Relaxed structures from a DFT study of Tc on Si's site in SiO2 (P3221)

They can include metastable forms and reference structures, such as a clean host or a free molecule. Learned potentials proposed many of the starting structures, and made any amorphous part.

A periodic cell (O96Si47Tc, charge +1, net moment 2 μB), relaxed in HSE06:
144
Lattice="-12.4556 4.3147 0 -2.4911 -12.9442 0 7.4733 4.3147 10.9336" pbc="T T T"
Si -8.603 -6.373 0.003
Tc -13.62 -6.325 0.001
Si -3.699 -6.324 0.007
Si -11.159 -2.082 0.013
Si -1.204 -2.063 0.003
Si -8.663 2.235 0.008
O -4.727 -10.426 0.687
O -7.185 -6.089 0.702
O -2.244 -6.124 0.666
O -12.013 -5.954 0.72
O -9.744 -1.802 0.725
O -4.752 -1.819 0.703
O -12.23 2.529 0.695
O -7.24 2.499 0.705
O -12.226 -2.569 1.122
O -7.246 -2.522 1.107
O -2.263 -2.519 1.131
O -9.743 1.791 1.115
O -4.732 1.819 1.11
O -9.632 -6.88 1.155
O -4.717 -6.816 1.154
O -2.286 -11.195 1.292
Si -6.15 -6.566 1.846
Si -1.199 -6.596 1.805
Si -3.697 -2.283 1.83
Si -8.657 -2.25 1.829
Si -11.173 2.046 1.813
Si -6.16 2.055 1.819
Si -3.796 -10.875 1.912
Si -11.014 -6.589 1.899
O -1.702 -7.984 2.471
O -11.7 -7.924 2.453
O -6.645 -7.941 2.523
O -4.168 -3.652 2.538
O -9.128 -3.616 2.545
O 0.789 -3.631 2.512
O -6.623 0.689 2.53
O -1.775 0.696 2.562
O -1.064 -5.454 2.936
O -8.512 -1.091 2.942
O 1.408 -1.098 2.919
O -6.042 3.222 2.925
O -3.619 -9.706 2.986
O -10.918 -5.472 3.036
O -6.044 -5.427 2.981
O -3.594 -1.138 2.965
Si -7.589 -8.629 3.637
Si -2.621 -8.613 3.644
Si -0.127 -4.34 3.636
Si -7.57 0.01 3.646
Si -10.115 4.324 3.614
Si -10.011 -4.305 3.699
Si -5.107 -4.314 3.672
Si -2.675 -0.039 3.688
O -8.535 -7.52 4.327
O -3.518 -7.468 4.314
O -8.505 1.126 4.337
O 1.418 1.125 4.311
O -10.984 -3.231 4.39
O -6.041 -3.196 4.36
O -1.06 -3.243 4.357
O -3.601 1.06 4.407
O 0.827 -5.026 4.74
O -9.156 3.649 4.712
O -1.689 -9.316 4.751
O -9.056 -4.977 4.806
O -4.192 -4.989 4.819
O -6.646 -0.676 4.778
O -1.685 -0.718 4.758
O -4.169 3.61 4.753
Si -8.652 2.299 5.432
Si -8.642 -6.385 5.471
Si -3.671 -6.362 5.476
Si 1.31 -6.369 5.481
Si -1.171 -2.073 5.461
Si -6.163 -2.042 5.478
Si -3.699 2.255 5.487
Si 1.288 2.259 5.456
O 0.26 -1.793 6.144
O -7.228 2.622 6.114
O -7.213 -6.184 6.177
O -2.256 -6.092 6.19
O -9.731 -1.768 6.204
O -4.735 -1.799 6.191
O -2.27 2.506 6.183
O 2.712 2.51 6.159
O -4.721 -6.92 6.569
O 0.236 -6.83 6.588
O -7.228 -2.49 6.608
O -2.223 -2.516 6.601
O 2.757 -2.48 6.571
O -4.767 1.828 6.617
O 0.219 1.78 6.562
O -7.246 6.111 6.565
Si -6.145 -6.676 7.27
Si -1.184 -6.566 7.298
Si -8.661 -2.263 7.3
Si -3.652 -2.268 7.286
Si 1.324 -2.242 7.272
Si -1.194 2.042 7.292
Si -6.21 2.119 7.254
Si 3.787 2.056 7.273
O -6.783 0.742 7.882
O -1.675 -7.928 8
O 3.324 -7.946 7.999
O -4.117 -3.664 7.962
O 0.845 -3.616 7.968
O -1.678 0.673 7.999
O 3.311 0.695 7.99
O -4.16 4.929 7.998
O -5.983 -5.513 8.384
O -1.038 -5.407 8.411
O -3.545 -1.145 8.446
O 1.441 -1.097 8.403
O -6.094 3.209 8.433
O -1.041 3.196 8.408
O 3.921 3.217 8.385
O 3.93 -5.453 8.471
Si -5.029 -4.418 9.034
Si -7.696 0.11 9.028
Si 2.369 -8.638 9.102
Si -0.084 -4.304 9.092
Si -2.599 -0.02 9.126
Si 2.362 0.022 9.107
Si -5.119 4.288 9.129
Si -0.117 4.312 9.111
O -6.067 -3.284 9.67
O 1.441 -7.525 9.806
O -1.013 -3.202 9.812
O 3.832 -3.145 9.778
O -3.546 1.076 9.829
O 1.411 1.13 9.785
O -6.037 5.417 9.817
O -1.072 5.416 9.804
O -4.159 -5.006 10.244
O 0.86 -4.995 10.205
O -6.64 -0.447 10.196
O -4.198 3.589 10.249
O 0.815 3.642 10.244
O 5.789 3.618 10.228
O -1.673 -0.706 10.256
O 3.282 -0.64 10.26
Si 1.306 -6.366 10.913
Si 1.294 2.264 10.927

A periodic cell (O96Si47Tc, net moment 1 μB), relaxed in HSE06:
144
Lattice="-12.4556 4.3147 0 -2.4911 -12.9442 0 7.4733 4.3147 10.9336" pbc="T T T"
Si -8.641 -6.365 0.007
Si -3.676 -6.357 0
Si -11.162 -2.082 0.01
Si -1.211 -2.07 -0.001
Si -8.675 2.262 0.003
O -4.711 -10.446 0.706
O -7.228 -6.088 0.725
O -2.249 -6.094 0.701
O -9.744 -1.794 0.72
O -4.759 -1.816 0.724
O -12.236 2.499 0.688
O -7.245 2.518 0.696
O -12.137 -5.744 0.92
O -9.72 -6.835 1.112
O -4.737 -6.812 1.127
O -12.219 -2.544 1.133
O -7.251 -2.525 1.104
O -2.27 -2.519 1.133
O -9.74 1.798 1.122
O -4.736 1.836 1.105
O -2.273 -11.308 1.351
Si -6.161 -6.567 1.835
Si -1.193 -6.592 1.816
Si -3.699 -2.29 1.844
Si -8.661 -2.244 1.827
Si -11.174 2.05 1.813
Si -6.166 2.075 1.808
Si -3.744 -10.917 1.91
Si -11.093 -6.507 1.893
O -11.72 -7.893 2.435
O -1.703 -7.973 2.476
O -6.645 -7.944 2.516
O -4.162 -3.668 2.541
O 0.803 -3.628 2.525
O -6.625 0.705 2.519
O -9.128 -3.605 2.55
O -1.821 0.694 2.588
O -8.51 -1.076 2.931
O 1.39 -1.089 2.91
O -6.055 3.238 2.919
O -3.609 -9.724 2.985
O -1.05 -5.455 2.955
O -6.042 -5.435 2.977
O -3.609 -1.159 2.992
O -10.845 -5.516 3.135
Si -7.596 -8.618 3.631
Si -2.62 -8.627 3.631
Si -0.117 -4.336 3.645
Si -7.563 0.019 3.639
Si -10.129 4.351 3.579
Si -9.976 -4.302 3.729
Si -5.105 -4.328 3.676
Si -2.701 -0.042 3.71
O -8.525 -7.497 4.324
O -3.515 -7.479 4.306
O -8.487 1.134 4.345
O 1.402 1.123 4.322
O -10.95 -3.221 4.413
O -6.034 -3.203 4.357
O -1.058 -3.238 4.355
O -3.639 1.042 4.439
O -4.176 3.611 4.74
O -9.168 3.662 4.671
O -1.68 -9.305 4.752
O -4.202 -5.01 4.827
O 0.835 -5.016 4.757
O -8.986 -4.929 4.836
O -6.631 -0.683 4.752
O -1.716 -0.725 4.787
Si -8.654 2.333 5.411
Si -8.621 -6.365 5.472
Si -3.671 -6.386 5.476
Si 1.323 -6.359 5.499
Si -1.193 -2.083 5.473
Si -6.164 -2.045 5.473
Si -3.718 2.262 5.491
Si 1.285 2.267 5.452
O -7.234 2.708 6.08
O -7.188 -6.204 6.177
O -2.262 -6.1 6.198
O -4.74 -1.802 6.191
O 0.234 -1.797 6.159
O -9.734 -1.743 6.238
O -2.285 2.517 6.178
O 2.708 2.513 6.163
O 2.748 -2.447 6.545
O -4.714 -6.973 6.56
O 0.233 -6.831 6.587
O -2.246 -2.559 6.597
O -7.242 -2.491 6.585
O 0.211 1.803 6.562
O -4.792 1.866 6.623
O -7.24 6.142 6.556
Si -6.253 2.147 7.23
Si -6.132 -6.713 7.274
Si -1.181 -6.559 7.304
Si -8.652 -2.253 7.323
Si -3.67 -2.288 7.296
Si 1.323 -2.232 7.266
Si -1.204 2.059 7.286
Si 3.792 2.069 7.27
O -6.891 0.775 7.764
O -1.669 -7.917 8.017
O 3.315 -7.95 7.989
O -4.15 -3.671 7.972
O 0.861 -3.602 7.981
O -1.682 0.69 7.987
O 3.329 0.702 7.986
O -4.18 4.889 7.978
O -5.956 -5.577 8.393
O -1.021 -5.395 8.409
O -3.523 -1.145 8.427
O 1.442 -1.078 8.387
O -6.129 3.197 8.447
O -1.051 3.216 8.401
O 3.913 3.226 8.388
O 3.948 -5.463 8.494
Si -7.597 0.072 9.027
Si 2.37 -8.632 9.104
Si -5.098 -4.399 9.052
Si -0.069 -4.296 9.104
Si -2.599 -0.014 9.114
Si 2.385 0.015 9.1
Si -5.138 4.274 9.124
Si -0.121 4.321 9.117
O -6.187 -3.338 9.615
O 1.444 -7.522 9.813
O -1.007 -3.205 9.826
O 3.916 -3.209 9.826
O -3.532 1.09 9.819
O 1.444 1.118 9.8
O -6.05 5.411 9.808
O -1.071 5.422 9.816
O -6.394 -0.459 9.969
O -4.185 -4.993 10.244
O 0.878 -4.992 10.21
O -1.647 -0.69 10.226
O 3.31 -0.682 10.222
O -4.208 3.588 10.245
O 0.812 3.629 10.238
O 5.777 3.606 10.227
Si 1.331 -6.36 10.926
Tc -6.168 -2.042 10.932
Si 1.297 2.258 10.932

A periodic cell (O96Si47Tc, charge -1, net moment 4 μB), relaxed in HSE06:
144
Lattice="-12.4556 4.3147 0 -2.4911 -12.9442 0 7.4733 4.3147 10.9336" pbc="T T T"
Tc -13.647 -6.338 0.005
Si -6.217 -2.043 0.01
Si -6.112 -10.68 0.053
Si -8.572 -6.447 0.106
O -2.26 -6.184 0.519
O -11.841 -6.694 0.623
O -7.089 -6.124 0.66
O -9.779 -1.854 0.723
O -4.792 -1.811 0.723
O -7.25 2.578 0.661
O -4.725 -10.437 0.807
O -12.224 2.609 0.757
O -4.668 -6.877 1.135
O -12.275 -2.613 1.06
O -7.279 -2.547 1.112
O -2.272 -2.438 1.074
O -9.727 1.837 1.053
O -4.769 1.805 1.093
O -9.403 -6.928 1.398
O -2.162 -10.843 1.704
Si -1.259 -6.605 1.716
Si -6.09 -6.597 1.839
Si -8.694 -2.286 1.836
Si -3.684 -2.235 1.817
Si -11.119 2.092 1.812
Si -6.194 2.09 1.782
Si -10.944 -6.805 1.903
Si -3.706 -10.752 2.03
O -1.779 -7.911 2.494
O -4.109 -3.614 2.533
O -11.595 0.689 2.454
O -6.717 0.733 2.477
O -6.611 -7.932 2.576
O -9.175 -3.635 2.564
O -1.743 0.79 2.642
O -1.106 -5.363 2.745
O -11.364 -8.093 2.785
O -11.015 -5.513 2.887
O -5.955 -5.43 2.947
O -8.525 -1.111 2.928
O -3.556 -1.09 2.944
O -6.021 3.221 2.916
O 1.512 -1.113 2.964
O -3.841 -9.56 3.132
Si -0.131 -4.334 3.512
Si -10.14 -4.391 3.615
Si -5.059 -4.292 3.649
Si -7.584 0 3.62
Si -7.571 -8.649 3.659
Si -2.674 -8.582 3.664
Si -2.638 0.001 3.699
Si -10.016 4.266 3.746
O -1.007 -3.201 4.245
O -11.183 -3.35 4.273
O -6.032 -3.189 4.303
O -8.518 -7.563 4.375
O -3.45 -7.388 4.402
O -8.541 1.058 4.37
O 1.496 1.086 4.384
O -3.619 1.009 4.482
O 0.739 -5.115 4.619
O -1.708 -9.341 4.718
O -6.579 -0.667 4.694
O -1.635 -0.704 4.746
O -9.195 -5.041 4.756
O -4.146 -4.92 4.82
O -4.192 3.558 4.791
O -9.239 3.537 4.951
Si 1.217 -6.467 5.348
Si -1.122 -2.078 5.399
Si -6.143 -2.037 5.433
Si -8.689 -6.394 5.467
Si -3.663 -6.282 5.533
Si -8.686 2.158 5.542
Si -3.719 2.213 5.546
Si 1.287 2.265 5.457
O -9.764 -1.943 5.933
O 0.299 -1.832 6.12
O -7.276 -6.118 6.182
O -4.722 -1.847 6.169
O -7.254 2.429 6.214
O 2.685 2.568 6.207
O -2.274 -6.02 6.298
O -2.296 2.458 6.258
O 0.205 -6.84 6.546
O -2.187 -2.564 6.488
O -7.27 -2.448 6.501
O -4.773 -6.84 6.557
O 0.212 1.788 6.567
O -7.279 6.091 6.572
O 2.724 -2.665 6.655
O -4.77 1.786 6.691
Si -8.722 -2.185 7.139
Si -3.604 -2.365 7.223
Si -6.186 -6.579 7.281
Si -1.177 -6.583 7.332
Si 1.305 -2.274 7.306
Si -1.185 2.01 7.337
Si 3.776 2.102 7.298
Si -6.207 2.032 7.372
O -3.947 -3.836 7.785
O -1.665 -7.977 7.981
O 3.319 -7.808 7.984
O 3.679 -5.169 8.031
O 0.737 -3.586 8.036
O -4.167 4.996 7.992
O -1.602 0.639 8.082
O -6.676 0.702 8.135
O 3.305 0.764 8.058
O -6.02 -5.419 8.368
O -3.423 -1.237 8.37
O 1.45 -1.062 8.364
O -1.042 3.184 8.439
O -6.105 3.264 8.41
O 3.971 3.29 8.37
O -0.971 -5.51 8.512
Si -5.02 -4.269 8.932
Si 4.551 -4.228 9.016
Si 2.43 -8.568 9.087
Si -2.557 -0.128 9.145
Si 2.328 0.054 9.126
Si -5.089 4.293 9.113
Si -0.122 4.319 9.116
Si -0.086 -4.348 9.186
O -5.836 -2.954 9.246
O 3.657 -2.974 9.553
O -3.534 0.959 9.834
O 1.353 1.164 9.773
O -1.051 5.458 9.768
O 1.495 -7.522 9.869
O -1.055 -3.31 9.936
O -5.955 5.404 9.888
O 5.89 3.636 10.142
O -4.197 -4.968 10.15
O -4.148 3.506 10.159
O 0.93 -4.991 10.259
O 5.001 -5.036 10.282
O -1.673 -0.808 10.315
O 3.194 -0.579 10.334
O 0.785 3.663 10.281
Si 3.722 -2.02 10.851
Si -3.699 2.152 10.907
Si 6.321 2.302 10.929
Si -1.197 6.637 10.866

A periodic cell (O96Si47Tc, charge +1, net moment 2 μB), relaxed in DD-r2SCAN (41.7% exact exchange):
144
Lattice="-12.2604 4.2471 0 -2.4521 -12.7414 0 7.3562 4.2471 10.7833" pbc="T T T"
Si -8.457 -6.253 0.005
Tc -13.391 -6.198 0.002
Si -3.633 -6.203 0.005
Si -10.975 -2.029 0.013
Si -1.17 -2.007 0.001
Si -8.516 2.228 0.008
O -4.603 -10.266 0.645
O -2.171 -6.026 0.622
O -11.99 2.49 0.649
O -7.027 -5.993 0.655
O -11.777 -5.871 0.681
O -9.547 -1.775 0.677
O -4.632 -1.782 0.655
O -7.081 2.473 0.656
O -11.996 -2.529 1.142
O -7.085 -2.482 1.13
O -2.182 -2.479 1.148
O -9.542 1.762 1.141
O -4.612 1.792 1.133
O -9.433 -6.776 1.179
O -4.6 -6.716 1.17
O -2.204 -11.023 1.305
Si -6.042 -6.486 1.82
Si -1.174 -6.512 1.78
Si -3.627 -2.267 1.802
Si -8.509 -2.239 1.804
Si -10.984 1.992 1.791
Si -6.054 2.005 1.793
Si -3.719 -10.733 1.883
Si -10.828 -6.509 1.879
O -1.699 -7.899 2.403
O -11.534 -7.835 2.393
O 0.755 -3.613 2.444
O -6.564 -7.857 2.453
O -9.005 -3.605 2.473
O -4.126 -3.634 2.463
O -6.549 0.64 2.454
O -1.761 0.638 2.489
O -1.077 -5.404 2.93
O -8.407 -1.115 2.94
O 1.362 -1.117 2.916
O -5.974 3.133 2.924
O -3.586 -9.595 2.981
O -10.774 -5.421 3.029
O -5.973 -5.381 2.973
O -3.563 -1.159 2.959
Si -7.499 -8.491 3.588
Si -2.609 -8.479 3.594
Si -0.157 -4.268 3.587
Si -9.882 -4.236 3.647
Si -5.051 -4.247 3.618
Si -7.48 0.01 3.594
Si -2.66 -0.035 3.636
Si -9.983 4.258 3.569
O -8.43 -7.359 4.229
O -3.492 -7.316 4.22
O -8.4 1.145 4.243
O 1.368 1.146 4.222
O -10.839 -3.136 4.287
O -5.969 -3.109 4.263
O -1.076 -3.146 4.258
O -3.571 1.094 4.298
O -1.684 -9.128 4.723
O 0.781 -4.902 4.717
O -1.69 -0.662 4.739
O -6.559 -0.624 4.742
O -9.035 3.634 4.688
O -4.13 3.602 4.731
O -8.942 -4.856 4.779
O -4.142 -4.872 4.781
Si -8.495 -6.261 5.395
Si -3.598 -6.24 5.398
Si 1.301 -6.244 5.406
Si -6.052 -1.987 5.399
Si -1.145 -2.015 5.388
Si -3.631 2.245 5.41
Si 1.28 2.248 5.385
Si -8.506 2.284 5.36
O -7.052 -6.086 6.049
O 0.298 -1.761 6.024
O 2.717 2.475 6.039
O -7.07 2.578 5.998
O -2.168 -5.995 6.062
O -4.613 -1.767 6.068
O -9.531 -1.735 6.079
O -2.191 2.467 6.061
O -4.598 -6.804 6.517
O 0.282 -6.729 6.539
O 2.756 -2.443 6.519
O 0.261 1.755 6.514
O -7.084 6.011 6.515
O -7.068 -2.451 6.551
O -2.143 -2.481 6.551
O -4.649 1.792 6.559
Si -6.037 -6.591 7.169
Si -1.152 -6.487 7.197
Si -3.584 -2.258 7.188
Si -8.512 -2.245 7.196
Si 1.312 -2.227 7.173
Si -1.166 1.988 7.195
Si 3.741 2.001 7.176
Si -6.099 2.061 7.155
O -6.693 0.691 7.743
O -4.078 -3.65 7.815
O 0.807 -3.598 7.823
O 3.236 0.642 7.844
O -4.117 4.811 7.849
O 3.25 -7.857 7.852
O -1.674 -7.847 7.85
O -1.677 0.622 7.856
O -5.923 -5.463 8.306
O -1.047 -5.364 8.334
O 1.388 -1.116 8.324
O -6.022 3.12 8.349
O -1.059 3.11 8.332
O 3.838 3.127 8.31
O 3.844 -5.398 8.383
O -3.519 -1.169 8.368
Si -4.986 -4.346 8.913
Si -7.605 0.11 8.901
Si 2.309 -8.501 8.978
Si -0.109 -4.238 8.969
Si -2.587 -0.023 9.003
Si 2.296 0.023 8.982
Si -5.064 4.222 9.001
Si -0.146 4.248 8.985
O -6.001 -3.188 9.501
O 1.395 -7.368 9.636
O -1.027 -3.117 9.643
O 3.743 -3.053 9.605
O 1.364 1.154 9.615
O -5.966 5.371 9.643
O -1.08 5.377 9.633
O -3.522 1.091 9.66
O -4.128 -4.883 10.14
O 0.827 -4.874 10.102
O -6.572 -0.4 10.09
O -4.152 3.573 10.142
O 0.775 3.628 10.138
O 5.683 3.606 10.123
O -1.67 -0.658 10.153
O 3.206 -0.589 10.155
Si 1.301 -6.243 10.765
Si 1.285 2.254 10.777

A periodic cell (O96Si47Tc, net moment 1 μB), relaxed in DD-r2SCAN (41.7% exact exchange):
144
Lattice="-12.2604 4.2471 0 -2.4521 -12.7414 0 7.3562 4.2471 10.7833" pbc="T T T"
Tc -13.414 -6.231 0.001
Si -8.485 -6.248 0.011
Si -10.979 -2.035 0.01
Si -8.531 2.251 0
O -11.997 2.454 0.641
O -7.09 2.489 0.644
O -4.59 -10.286 0.669
O -7.053 -5.989 0.668
O -2.171 -6.004 0.65
O -9.548 -1.771 0.671
O -4.639 -1.789 0.672
O -11.859 -5.663 0.842
O -7.091 -2.488 1.128
O -9.541 1.765 1.144
O -4.62 1.806 1.125
O -9.493 -6.738 1.157
O -4.612 -6.719 1.15
O -11.986 -2.511 1.155
O -2.19 -2.486 1.15
O -2.197 -11.14 1.364
Si -6.049 -6.492 1.808
Si -1.168 -6.517 1.789
Si -3.631 -2.281 1.814
Si -8.516 -2.237 1.802
Si -10.985 1.993 1.79
Si -6.062 2.02 1.778
Si -3.672 -10.781 1.887
Si -10.892 -6.426 1.868
O -6.57 -7.863 2.439
O -1.705 -7.894 2.406
O -11.559 -7.796 2.364
O -6.555 0.65 2.435
O -4.12 -3.657 2.466
O -9.008 -3.599 2.477
O 0.77 -3.613 2.46
O -1.811 0.626 2.511
O -1.063 -5.412 2.947
O -8.408 -1.105 2.93
O 1.348 -1.107 2.902
O -5.988 3.141 2.918
O -3.578 -9.623 2.987
O -5.971 -5.396 2.972
O -3.583 -1.186 2.983
O -10.71 -5.46 3.128
Si -9.996 4.288 3.527
Si -7.506 -8.487 3.579
Si -2.61 -8.498 3.584
Si -5.049 -4.267 3.623
Si -0.147 -4.272 3.596
Si -7.472 0.015 3.584
Si -9.848 -4.238 3.677
Si -2.691 -0.048 3.656
O -8.419 -7.346 4.228
O -3.492 -7.332 4.214
O 1.353 1.144 4.232
O -8.38 1.151 4.246
O -1.074 -3.151 4.258
O -10.799 -3.129 4.317
O -5.961 -3.122 4.261
O -3.611 1.069 4.327
O -9.041 3.649 4.637
O -1.677 -9.12 4.726
O 0.789 -4.899 4.734
O -6.541 -0.634 4.711
O -4.131 3.599 4.711
O -4.15 -4.898 4.79
O -8.869 -4.819 4.801
O -1.725 -0.678 4.763
Si -8.508 2.319 5.333
Si -3.599 -6.268 5.401
Si -8.473 -6.25 5.396
Si 1.316 -6.236 5.429
Si -6.051 -1.992 5.392
Si -1.169 -2.032 5.399
Si -3.65 2.246 5.411
Si 1.276 2.252 5.383
O -7.027 -6.114 6.049
O 0.27 -1.765 6.038
O 2.709 2.476 6.048
O -7.077 2.663 5.965
O -2.173 -6.007 6.071
O -4.617 -1.773 6.067
O -9.533 -1.706 6.122
O -2.207 2.469 6.058
O -4.59 -6.86 6.513
O 0.281 -6.732 6.543
O -7.08 -2.452 6.527
O -2.165 -2.528 6.548
O 2.745 -2.406 6.486
O 0.252 1.769 6.514
O -7.08 6.037 6.506
O -4.676 1.826 6.561
Si -6.142 2.087 7.128
Si -6.025 -6.634 7.174
Si -1.149 -6.484 7.205
Si -3.603 -2.284 7.197
Si -8.498 -2.234 7.226
Si 1.311 -2.218 7.165
Si -1.177 1.996 7.19
Si 3.746 2.011 7.174
O -6.795 0.721 7.622
O 3.246 -7.858 7.848
O -4.116 -3.665 7.819
O 0.822 -3.588 7.832
O -1.683 0.628 7.845
O 3.253 0.648 7.845
O -4.136 4.767 7.832
O -1.669 -7.841 7.867
O -5.905 -5.53 8.316
O -1.03 -5.355 8.334
O 1.394 -1.104 8.311
O -1.067 3.121 8.326
O 3.834 3.135 8.31
O 3.876 -5.408 8.414
O -3.499 -1.179 8.355
O -6.057 3.105 8.359
Si -5.058 -4.334 8.925
Si -7.509 0.087 8.902
Si 2.313 -8.496 8.981
Si -0.093 -4.233 8.979
Si -2.59 -0.025 8.994
Si 2.315 0.017 8.979
Si -5.084 4.202 8.997
Si -0.152 4.25 8.991
O -6.117 -3.247 9.448
O 1.4 -7.367 9.646
O 3.807 -3.095 9.63
O -3.509 1.103 9.648
O 1.385 1.144 9.623
O -5.981 5.36 9.634
O -1.082 5.377 9.642
O -1.018 -3.121 9.657
O -6.342 -0.376 9.897
O -4.155 -4.876 10.134
O 0.85 -4.873 10.104
O -1.649 -0.647 10.129
O 3.224 -0.618 10.135
O -4.166 3.566 10.14
O 0.771 3.614 10.136
O 5.672 3.59 10.124
Si 1.326 -6.239 10.778
Si 3.744 -1.984 10.781
Si 1.285 2.246 10.78
Si 6.178 2.226 10.781

A periodic cell (O96Si47Tc, charge -1, net moment 4 μB), relaxed in DD-r2SCAN (41.7% exact exchange):
144
Lattice="-12.2604 4.2471 0 -2.4521 -12.7414 0 7.3562 4.2471 10.7833" pbc="T T T"
Tc -13.387 -6.154 0.001
Si -6.095 -1.976 0.006
Si -5.999 -10.49 0.051
Si -8.423 -6.321 0.104
O -2.187 -6.069 0.474
O -11.564 -6.486 0.56
O -6.937 -6.025 0.625
O -7.087 2.559 0.622
O -9.578 -1.82 0.68
O -4.663 -1.762 0.68
O -11.973 2.556 0.694
O -4.597 -10.297 0.762
O -4.551 -6.764 1.142
O -12.046 -2.561 1.085
O -7.111 -2.504 1.122
O -2.182 -2.402 1.098
O -9.515 1.807 1.097
O -4.648 1.776 1.114
O -9.206 -6.833 1.402
O -2.077 -10.686 1.698
Si -1.238 -6.509 1.69
Si -5.978 -6.511 1.814
Si -8.535 -2.272 1.807
Si -3.605 -2.215 1.793
Si -10.933 2.031 1.79
Si -6.082 2.045 1.759
Si -10.747 -6.708 1.866
Si -3.616 -10.62 1.996
O -1.778 -7.813 2.427
O -11.435 0.632 2.383
O -6.63 0.689 2.402
O -6.514 -7.846 2.51
O -9.04 -3.624 2.484
O -4.062 -3.591 2.463
O -11.253 -8.014 2.644
O -1.694 0.719 2.575
O -1.131 -5.303 2.747
O -10.835 -5.487 2.915
O -5.882 -5.376 2.941
O -8.403 -1.134 2.924
O -3.511 -1.108 2.945
O -5.945 3.138 2.917
O 1.438 -1.142 2.968
O -3.788 -9.459 3.107
Si -0.162 -4.257 3.467
Si -7.474 -8.502 3.613
Si -2.658 -8.445 3.611
Si -9.986 -4.32 3.573
Si -4.998 -4.222 3.6
Si -7.482 0.003 3.568
Si -2.609 0.007 3.653
Si -9.895 4.201 3.675
O -1.015 -3.091 4.145
O -11.015 -3.251 4.175
O -5.951 -3.1 4.217
O -8.411 -7.391 4.275
O -3.439 -7.245 4.307
O -8.429 1.081 4.273
O 1.452 1.102 4.296
O -3.576 1.062 4.359
O 0.691 -4.99 4.602
O -1.691 -9.149 4.683
O -9.05 -4.901 4.739
O -6.483 -0.61 4.661
O -4.093 -4.805 4.784
O -1.648 -0.645 4.754
O -4.147 3.563 4.776
O -9.086 3.537 4.882
Si 1.216 -6.338 5.274
Si -1.093 -2.021 5.335
Si -8.522 -6.258 5.395
Si -6.028 -1.978 5.362
Si -8.524 2.166 5.447
Si 1.292 2.258 5.382
Si -3.58 -6.161 5.456
Si -3.642 2.212 5.467
O -9.564 -1.885 5.812
O -7.086 -6.021 6.046
O 0.341 -1.801 6.005
O -4.599 -1.82 6.061
O -7.078 2.416 6.065
O -2.208 2.425 6.136
O 2.709 2.534 6.077
O -2.164 -5.925 6.151
O -2.1 -2.548 6.444
O -7.118 -2.396 6.445
O -4.624 -6.718 6.529
O 0.269 -6.746 6.498
O 0.269 1.78 6.523
O -7.094 6.015 6.532
O 2.741 -2.589 6.588
O -4.645 1.749 6.625
Si -8.58 -2.174 7.04
Si -3.526 -2.351 7.135
Si -6.061 -6.489 7.185
Si -1.13 -6.494 7.227
Si 1.308 -2.248 7.206
Si -6.094 1.985 7.25
Si -1.144 1.973 7.242
Si 3.742 2.048 7.198
O -3.903 -3.807 7.68
O -1.657 -7.873 7.842
O 3.237 -7.75 7.812
O -4.111 4.886 7.847
O 0.737 -3.568 7.89
O -1.58 0.605 7.95
O 3.242 0.701 7.894
O 3.577 -5.152 7.995
O -6.622 0.659 7.952
O -5.957 -5.356 8.292
O -3.374 -1.247 8.289
O 1.393 -1.069 8.287
O -6.023 3.175 8.318
O 3.876 3.189 8.312
O -0.965 -5.446 8.42
O -1.051 3.118 8.361
Si -4.977 -4.193 8.825
Si 4.444 -4.146 8.89
Si 2.363 -8.434 8.959
Si -2.528 -0.117 9.028
Si 2.274 0.061 8.995
Si -5.032 4.233 8.981
Si -0.142 4.268 8.995
Si -0.093 -4.27 9.057
O -5.778 -2.874 9.098
O 3.572 -2.879 9.389
O 1.331 1.203 9.599
O -1.055 5.423 9.608
O 1.446 -7.349 9.679
O -3.502 0.984 9.668
O -5.897 5.368 9.694
O -1.052 -3.204 9.754
O 5.775 3.634 10.048
O -4.173 -4.844 10.066
O -4.106 3.501 10.061
O 0.899 -4.863 10.163
O 4.932 -4.852 10.188
O -1.653 -0.743 10.219
O 3.131 -0.527 10.217
O 0.758 3.657 10.173
Si 3.676 -1.959 10.697
Si -1.166 6.565 10.731
Si -3.63 2.148 10.761
Si 6.238 2.292 10.773
